Crystal record: Sr3W2N6 (I4/mmm)

This crystal was modelled from Ca3W2N6 (C2; itself a constructed crystal) by replacing Ca by Sr.

r2SCAN: meta-GGA DFT (VASP), gave the structure
PET-MAD-S 1.6: machine-learned potential, relaxed for itself

Computing times, on virtual CPUs of a shared Intel Xeon server
Method | k-points | One run
r2SCAN (VASP) | 8×8×8 | 3.2 min on 4 CPUs
TASK (VASP) | 8×8×8 | 3.3 min on 4 CPUs
PET-MAD-S 1.6 | n/a | under 1 s on 1 CPU
One run is the wall time to compute the 11-atom cell from scratch, at fixed geometry with those k-points, plus any analysis of its bands, orbitals and charges, which differs between methods.

The density of states is a broadened average over interpolated bands, and can be 20% or more from the value at the Fermi level itself.

data_Sr3W2N6
_symmetry_space_group_name_H-M 'I4/mmm'
_symmetry_Int_Tables_number 139
_cell_length_a 3.956
_cell_length_b 3.956
_cell_length_c 20.986
_cell_angle_alpha 90
_cell_angle_beta 90
_cell_angle_gamma 90
loop_
_atom_site_label
_atom_site_fract_x
_atom_site_fract_y
_atom_site_fract_z
N1 0 0.5 0.086
N2 0 0 0.309
Sr1 0 0 0
Sr2 0 0 0.1828
W1 0 0 0.3957

At 0 K, PET-MAD-S 1.6 finds it unstable, with imaginary vibration at the zone centre (down to 132i cm⁻¹).

Property | r2SCAN | PET-MAD-S 1.6
Formation energy (eV/atom) | −1.091 | −1.107
Volume per atom (Å³) | 14.93 | 14.81
Density of states within 0.4 eV of E_F (states/eV per atom) | 0.10 | n/a

It has no band gap in r2SCAN, and the states at the Fermi level are mainly N p.